Relaxed structures from a DFT study of the reaction PH3(g) → PH2* + H* (dissociative adsorption; PH2 goes to the Ge atom and H to the Sn atom) at neighbouring atoms of two dimers in one row (bare Ge and bare Sn) on clean Ge(001)-2×1

They can include metastable forms and reference structures, such as a clean host or a free molecule. Learned potentials proposed many of the starting structures, and made any amorphous part.

A slab (Ge111H35PSn), relaxed in r2SCAN+rVV10 with the first 64 atoms held:
148
Lattice="16.001 0 0 0 16.001 0 0 0 25" pbc="T T F"
H 2 0.829 6
H 6 0.829 6
H 10.001 0.829 6
H 14.001 0.829 6
H 2 3.171 6
H 6 3.171 6
H 10.001 3.171 6
H 14.001 3.171 6
H 2 4.829 6
H 6 4.829 6
H 10.001 4.829 6
H 14.001 4.829 6
H 2 7.171 6
H 6 7.171 6
H 10.001 7.171 6
H 14.001 7.171 6
H 2 8.83 6
H 6 8.83 6
H 10.001 8.83 6
H 14.001 8.83 6
H 2 11.172 6
H 6 11.172 6
H 10.001 11.172 6
H 14.001 11.172 6
H 2 12.83 6
H 6 12.83 6
H 10.001 12.83 6
H 14.001 12.83 6
H 2 15.172 6
H 6 15.172 6
H 10.001 15.172 6
H 14.001 15.172 6
Ge 2 2 7
Ge 6 2 7
Ge 10.001 2 7
Ge 14.001 2 7
Ge 2 6 7
Ge 6 6 7
Ge 10.001 6 7
Ge 14.001 6 7
Ge 2 10.001 7
Ge 6 10.001 7
Ge 10.001 10.001 7
Ge 14.001 10.001 7
Ge 2 14.001 7
Ge 6 14.001 7
Ge 10.001 14.001 7
Ge 14.001 14.001 7
Ge 0 2 8.414
Ge 4 2 8.414
Ge 8.001 2 8.414
Ge 12.001 2 8.414
Ge 0 6 8.414
Ge 4 6 8.414
Ge 8.001 6 8.414
Ge 12.001 6 8.414
Ge 0 10.001 8.414
Ge 4 10.001 8.414
Ge 8.001 10.001 8.414
Ge 12.001 10.001 8.414
Ge 0 14.001 8.414
Ge 4 14.001 8.414
Ge 8.001 14.001 8.414
Ge 12.001 14.001 8.414
Ge 4.062 0.003 9.82
Ge 7.993 -0.001 9.828
Ge 12.057 -0.001 9.828
Ge 15.986 0.002 9.823
Ge 4.011 4 9.823
Ge 7.94 4 9.823
Ge 12.018 3.995 9.819
Ge 15.934 4.001 9.824
Ge 4.06 7.999 9.819
Ge 7.992 8.003 9.827
Ge 12.053 8.002 9.827
Ge 15.983 8 9.823
Ge 4.018 12.001 9.826
Ge 7.944 12.001 9.827
Ge 12.018 12.002 9.82
Ge 15.937 12 9.823
Ge 2.032 0.001 11.141
Ge 1.965 4 11.143
Ge 9.979 3.992 11.136
Ge 2.029 8.001 11.139
Ge 1.968 12.001 11.141
Ge 9.983 11.994 11.144
Ge 10.029 8.011 11.166
Ge 10.032 15.985 11.167
Ge 6.027 0.008 11.32
Ge 14.029 0.004 11.326
Ge 5.968 4.003 11.324
Ge 13.967 4.003 11.332
Ge 6.025 7.998 11.316
Ge 14.025 7.997 11.324
Ge 5.975 12.003 11.332
Ge 13.97 11.998 11.329
Ge 1.995 2 12.533
Ge 9.996 1.997 12.541
Ge 1.993 6.003 12.531
Ge 9.992 5.983 12.514
Ge 1.993 9.999 12.53
Ge 1.997 14.001 12.529
Ge 9.982 10.026 12.553
Ge 9.998 13.973 12.554
Ge 5.995 2.007 12.786
Ge 13.993 2.002 12.79
Ge 5.999 6.001 12.782
Ge 13.979 6.004 12.794
Ge 5.996 9.991 12.777
Ge 13.985 9.992 12.785
Ge 5.993 14.017 12.779
Ge 14.001 14.006 12.781
Ge 3.911 1.874 14.126
Ge 11.908 1.878 14.137
Ge 0.08 2.128 14.127
Ge 8.072 2.167 14.137
Ge 0.077 5.87 14.124
Ge 8.109 5.862 14.071
Ge 3.912 6.128 14.12
Ge 11.885 6.144 14.131
Ge 3.912 9.876 14.116
Ge 11.905 9.858 14.136
Ge 0.077 10.129 14.121
Ge 8.079 10.1 14.102
Ge 0.083 13.873 14.121
Ge 8.067 13.938 14.124
Ge 3.912 14.138 14.122
Ge 11.927 14.127 14.131
Ge 0.982 0 14.913
Ge 8.988 0.051 14.894
Ge 3.008 4.002 14.911
Ge 11 4.008 14.91
Ge 0.972 8 14.92
Ge 3.014 12.006 14.904
Ge 11.098 11.998 14.965
Ge 8.87 7.979 15.074
Ge 3.373 0.003 15.739
Ge 11.371 0.002 15.735
Ge 0.619 4.001 15.737
Ge 8.612 4.033 15.723
Ge 3.37 8.004 15.722
Ge 0.623 12.001 15.731
Ge 11.36 7.998 15.78
Sn 8.554 12.012 15.97
H 6.264 7.941 17.029
P 7.673 7.918 17.143
H 7.863 6.781 17.952
H 7.887 8.958 18.069

A slab (Ge111H35PSn), relaxed in r2SCAN+rVV10 with the first 64 atoms held:
148
Lattice="16.001 0 0 0 16.001 0 0 0 25" pbc="T T F"
H 2 0.829 6
H 6 0.829 6
H 10.001 0.829 6
H 14.001 0.829 6
H 2 3.171 6
H 6 3.171 6
H 10.001 3.171 6
H 14.001 3.171 6
H 2 4.829 6
H 6 4.829 6
H 10.001 4.829 6
H 14.001 4.829 6
H 2 7.171 6
H 6 7.171 6
H 10.001 7.171 6
H 14.001 7.171 6
H 2 8.83 6
H 6 8.83 6
H 10.001 8.83 6
H 14.001 8.83 6
H 2 11.172 6
H 6 11.172 6
H 10.001 11.172 6
H 14.001 11.172 6
H 2 12.83 6
H 6 12.83 6
H 10.001 12.83 6
H 14.001 12.83 6
H 2 15.172 6
H 6 15.172 6
H 10.001 15.172 6
H 14.001 15.172 6
Ge 2 2 7
Ge 6 2 7
Ge 10.001 2 7
Ge 14.001 2 7
Ge 2 6 7
Ge 6 6 7
Ge 10.001 6 7
Ge 14.001 6 7
Ge 2 10.001 7
Ge 6 10.001 7
Ge 10.001 10.001 7
Ge 14.001 10.001 7
Ge 2 14.001 7
Ge 6 14.001 7
Ge 10.001 14.001 7
Ge 14.001 14.001 7
Ge 0 2 8.414
Ge 4 2 8.414
Ge 8.001 2 8.414
Ge 12.001 2 8.414
Ge 0 6 8.414
Ge 4 6 8.414
Ge 8.001 6 8.414
Ge 12.001 6 8.414
Ge 0 10.001 8.414
Ge 4 10.001 8.414
Ge 8.001 10.001 8.414
Ge 12.001 10.001 8.414
Ge 0 14.001 8.414
Ge 4 14.001 8.414
Ge 8.001 14.001 8.414
Ge 12.001 14.001 8.414
Ge 4.061 0.003 9.82
Ge 7.993 -0.001 9.828
Ge 12.057 -0.001 9.828
Ge 15.986 0.002 9.823
Ge 4.011 4 9.823
Ge 7.941 4 9.823
Ge 12.018 3.995 9.819
Ge 15.934 4.001 9.825
Ge 4.059 7.999 9.819
Ge 7.992 8.002 9.826
Ge 12.053 8.002 9.827
Ge 15.983 8 9.823
Ge 4.018 12.001 9.826
Ge 7.945 12.001 9.827
Ge 12.019 12.003 9.82
Ge 15.937 12 9.823
Ge 2.032 0.001 11.141
Ge 1.965 4 11.143
Ge 9.979 3.993 11.136
Ge 2.029 8.001 11.139
Ge 1.969 12.001 11.141
Ge 9.983 11.994 11.144
Ge 10.028 8.01 11.166
Ge 10.032 15.985 11.167
Ge 6.027 0.009 11.32
Ge 14.029 0.004 11.326
Ge 5.968 4.003 11.324
Ge 13.967 4.003 11.332
Ge 6.025 7.997 11.316
Ge 14.025 7.997 11.324
Ge 5.976 12.003 11.332
Ge 13.97 11.998 11.329
Ge 1.996 2 12.534
Ge 9.997 1.998 12.542
Ge 1.993 6.003 12.531
Ge 9.992 5.983 12.516
Ge 1.993 9.999 12.53
Ge 1.997 14.001 12.53
Ge 9.982 10.025 12.551
Ge 9.997 13.973 12.553
Ge 5.996 2.007 12.786
Ge 13.993 2.002 12.791
Ge 5.999 6.001 12.782
Ge 13.978 6.004 12.795
Ge 5.996 9.99 12.777
Ge 13.985 9.992 12.785
Ge 5.993 14.017 12.779
Ge 14.001 14.006 12.781
Ge 3.911 1.875 14.126
Ge 11.908 1.878 14.138
Ge 0.08 2.129 14.127
Ge 8.072 2.168 14.138
Ge 0.076 5.87 14.124
Ge 8.108 5.861 14.072
Ge 3.912 6.128 14.12
Ge 11.885 6.144 14.132
Ge 3.913 9.876 14.116
Ge 11.905 9.857 14.136
Ge 0.077 10.129 14.12
Ge 8.08 10.099 14.1
Ge 0.084 13.873 14.121
Ge 8.067 13.939 14.123
Ge 3.912 14.139 14.122
Ge 11.926 14.128 14.13
Ge 0.983 0.001 14.912
Ge 8.989 0.052 14.895
Ge 3.008 4.002 14.912
Ge 11 4.008 14.912
Ge 0.972 8 14.919
Ge 3.014 12.007 14.904
Ge 11.097 11.998 14.963
Ge 8.87 7.978 15.075
Ge 3.373 0.004 15.739
Ge 11.371 0.002 15.736
Ge 0.619 4.001 15.737
Ge 8.612 4.033 15.725
Ge 3.37 8.004 15.722
Ge 0.623 12.001 15.731
Ge 11.361 7.998 15.78
Sn 8.552 12.011 15.968
H 6.259 7.986 17.022
P 7.666 7.932 17.141
H 7.828 6.79 17.95
H 7.9 8.966 18.069

A slab (Ge111H37PSn), relaxed in r2SCAN+rVV10 with the first 64 atoms held:
150
Lattice="16.001 0 0 0 16.001 0 0 0 25" pbc="T T F"
H 2 0.829 6
H 6 0.829 6
H 10.001 0.829 6
H 14.001 0.829 6
H 2 3.171 6
H 6 3.171 6
H 10.001 3.171 6
H 14.001 3.171 6
H 2 4.829 6
H 6 4.829 6
H 10.001 4.829 6
H 14.001 4.829 6
H 2 7.171 6
H 6 7.171 6
H 10.001 7.171 6
H 14.001 7.171 6
H 2 8.83 6
H 6 8.83 6
H 10.001 8.83 6
H 14.001 8.83 6
H 2 11.172 6
H 6 11.172 6
H 10.001 11.172 6
H 14.001 11.172 6
H 2 12.83 6
H 6 12.83 6
H 10.001 12.83 6
H 14.001 12.83 6
H 2 15.172 6
H 6 15.172 6
H 10.001 15.172 6
H 14.001 15.172 6
Ge 2 2 7
Ge 6 2 7
Ge 10.001 2 7
Ge 14.001 2 7
Ge 2 6 7
Ge 6 6 7
Ge 10.001 6 7
Ge 14.001 6 7
Ge 2 10.001 7
Ge 6 10.001 7
Ge 10.001 10.001 7
Ge 14.001 10.001 7
Ge 2 14.001 7
Ge 6 14.001 7
Ge 10.001 14.001 7
Ge 14.001 14.001 7
Ge 0 2 8.414
Ge 4 2 8.414
Ge 8.001 2 8.414
Ge 12.001 2 8.414
Ge 0 6 8.414
Ge 4 6 8.414
Ge 8.001 6 8.414
Ge 12.001 6 8.414
Ge 0 10.001 8.414
Ge 4 10.001 8.414
Ge 8.001 10.001 8.414
Ge 12.001 10.001 8.414
Ge 0 14.001 8.414
Ge 4 14.001 8.414
Ge 8.001 14.001 8.414
Ge 12.001 14.001 8.414
Ge 4.056 0.004 9.817
Ge 7.992 0.004 9.825
Ge 12.056 0.002 9.826
Ge 15.983 0.001 9.826
Ge 4.016 4 9.825
Ge 7.94 3.999 9.824
Ge 12.015 3.995 9.82
Ge 15.941 3.999 9.821
Ge 4.058 7.998 9.82
Ge 7.985 8 9.822
Ge 12.045 8.001 9.825
Ge 15.985 8 9.826
Ge 4.018 12.001 9.828
Ge 7.955 12.001 9.824
Ge 12.019 12.001 9.823
Ge 15.939 12.001 9.823
Ge 2.03 0.001 11.143
Ge 1.969 4 11.143
Ge 9.976 3.997 11.142
Ge 2.03 7.999 11.146
Ge 1.97 12 11.145
Ge 10.017 8.012 11.157
Ge 9.984 11.994 11.151
Ge 10.029 15.987 11.16
Ge 6.023 0.015 11.312
Ge 5.972 4.008 11.331
Ge 13.973 3.995 11.321
Ge 6.023 7.989 11.32
Ge 14.018 8.002 11.319
Ge 5.986 11.999 11.326
Ge 13.975 12.006 11.33
Ge 14.025 15.998 11.331
Ge 1.998 2 12.533
Ge 10 1.999 12.548
Ge 2 5.998 12.535
Ge 9.968 5.992 12.509
Ge 1.997 9.999 12.537
Ge 9.997 10.009 12.534
Ge 1.999 14.002 12.533
Ge 10.038 13.988 12.534
Ge 5.993 2.006 12.788
Ge 14.005 2.002 12.79
Ge 6.014 5.999 12.802
Ge 14.013 5.998 12.773
Ge 5.988 9.99 12.775
Ge 14.003 9.994 12.781
Ge 5.978 14.02 12.761
Ge 13.988 14.007 12.8
Ge 3.909 1.876 14.129
Ge 11.925 1.861 14.146
Ge 0.088 2.128 14.13
Ge 8.068 2.186 14.146
Ge 0.087 5.869 14.131
Ge 8.122 5.888 14.106
Ge 11.903 6.022 14.069
Ge 3.919 6.133 14.127
Ge 3.913 9.87 14.129
Ge 8.089 9.949 14.068
Ge 11.896 10.003 14.078
Ge 0.083 10.129 14.129
Ge 0.082 13.87 14.123
Ge 3.912 14.138 14.129
Ge 8.078 14.058 14.056
Ge 11.896 14.097 14.126
Ge 9.042 0.109 14.918
Ge 3.012 4.008 14.916
Ge 10.955 3.952 14.943
Ge 0.985 8 14.917
Ge 3.018 12.003 14.911
Ge 0.985 15.997 14.914
Ge 8.698 7.938 15.313
Ge 11.199 8.006 15.33
Ge 11.435 12.031 15.366
Sn 8.775 12.01 15.543
Ge 3.376 0.006 15.745
Ge 0.62 3.997 15.745
Ge 8.572 4.042 15.748
Ge 3.377 7.999 15.742
Ge 0.626 12.004 15.739
Ge 11.42 15.982 15.74
H 11.735 7.973 16.773
H 12.08 11.994 16.762
H 8.133 12.066 17.136
H 6.601 7.9 17.177
P 7.962 8.143 17.521
H 8.205 6.776 17.831

A slab (Ge111H35PSn), relaxed in r2SCAN+rVV10 with the first 64 atoms held:
148
Lattice="16.001 0 0 0 16.001 0 0 0 25" pbc="T T F"
H 2 0.829 6
H 6 0.829 6
H 10.001 0.829 6
H 14.001 0.829 6
H 2 3.171 6
H 6 3.171 6
H 10.001 3.171 6
H 14.001 3.171 6
H 2 4.829 6
H 6 4.829 6
H 10.001 4.829 6
H 14.001 4.829 6
H 2 7.171 6
H 6 7.171 6
H 10.001 7.171 6
H 14.001 7.171 6
H 2 8.83 6
H 6 8.83 6
H 10.001 8.83 6
H 14.001 8.83 6
H 2 11.172 6
H 6 11.172 6
H 10.001 11.172 6
H 14.001 11.172 6
H 2 12.83 6
H 6 12.83 6
H 10.001 12.83 6
H 14.001 12.83 6
H 2 15.172 6
H 6 15.172 6
H 10.001 15.172 6
H 14.001 15.172 6
Ge 2 2 7
Ge 6 2 7
Ge 10.001 2 7
Ge 14.001 2 7
Ge 2 6 7
Ge 6 6 7
Ge 10.001 6 7
Ge 14.001 6 7
Ge 2 10.001 7
Ge 6 10.001 7
Ge 10.001 10.001 7
Ge 14.001 10.001 7
Ge 2 14.001 7
Ge 6 14.001 7
Ge 10.001 14.001 7
Ge 14.001 14.001 7
Ge 0 2 8.414
Ge 4 2 8.414
Ge 8.001 2 8.414
Ge 12.001 2 8.414
Ge 0 6 8.414
Ge 4 6 8.414
Ge 8.001 6 8.414
Ge 12.001 6 8.414
Ge 0 10.001 8.414
Ge 4 10.001 8.414
Ge 8.001 10.001 8.414
Ge 12.001 10.001 8.414
Ge 0 14.001 8.414
Ge 4 14.001 8.414
Ge 8.001 14.001 8.414
Ge 12.001 14.001 8.414
Ge 4.051 0.005 9.813
Ge 12.059 0 9.823
Ge 15.988 0.003 9.818
Ge 4.013 4.002 9.827
Ge 7.94 4 9.828
Ge 12.011 3.994 9.824
Ge 15.934 4.002 9.824
Ge 4.061 7.997 9.818
Ge 7.995 8.006 9.836
Ge 12.056 8.003 9.828
Ge 15.991 7.998 9.822
Ge 4.017 11.999 9.827
Ge 7.946 11.999 9.825
Ge 12.02 12 9.822
Ge 15.94 11.999 9.822
Ge 7.986 15.999 9.825
Ge 2.027 0.004 11.142
Ge 1.964 4.003 11.144
Ge 2.034 7.998 11.143
Ge 1.97 11.999 11.144
Ge 9.983 11.978 11.147
Ge 9.973 3.998 11.15
Ge 10.04 7.995 11.179
Ge 10.031 15.994 11.153
Ge 6.013 0.024 11.306
Ge 14.033 0.014 11.317
Ge 5.969 4.016 11.333
Ge 13.965 4.004 11.329
Ge 6.02 7.984 11.319
Ge 14.033 7.986 11.316
Ge 5.98 11.995 11.331
Ge 13.974 11.997 11.327
Ge 1.993 2.002 12.533
Ge 9.998 1.987 12.547
Ge 1.996 6.001 12.539
Ge 9.971 5.981 12.546
Ge 1.996 9.998 12.533
Ge 1.995 14.003 12.527
Ge 9.995 13.973 12.523
Ge 9.969 10.018 12.571
Ge 5.95 14.028 12.747
Ge 5.985 2.012 12.785
Ge 13.994 2.006 12.789
Ge 6.019 6.004 12.813
Ge 13.975 5.999 12.796
Ge 5.973 9.979 12.775
Ge 14.003 9.981 12.771
Ge 14.017 14.015 12.762
Ge 8.037 14.096 14.047
Ge 3.902 1.881 14.127
Ge 11.91 1.898 14.137
Ge 0.078 2.134 14.127
Ge 8.057 2.215 14.137
Ge 0.071 5.868 14.124
Ge 8.118 5.925 14.128
Ge 3.916 6.136 14.13
Ge 11.887 6.147 14.136
Ge 11.934 9.795 14.125
Ge 3.904 9.864 14.133
Ge 8.052 9.874 14.094
Ge 0.079 10.121 14.118
Ge 0.085 13.877 14.119
Ge 3.897 14.141 14.13
Ge 11.937 14.166 14.09
Ge 0.979 0.006 14.913
Ge 9.008 0.139 14.921
Ge 3.007 4.013 14.916
Ge 10.982 4.024 14.912
Ge 0.974 7.993 14.915
Ge 3.012 12 14.907
Ge 11.305 11.984 14.936
Ge 8.799 7.927 15.372
Sn 8.681 12.004 15.482
Ge 3.37 0.011 15.745
Ge 11.399 0.012 15.741
Ge 0.615 4.004 15.741
Ge 8.603 4.057 15.731
Ge 3.364 7.997 15.749
Ge 0.615 11.999 15.727
Ge 11.352 7.982 15.787
H 6.458 7.847 16.977
H 8.304 12.104 17.153
P 7.762 8.144 17.467
H 8.013 6.795 17.844
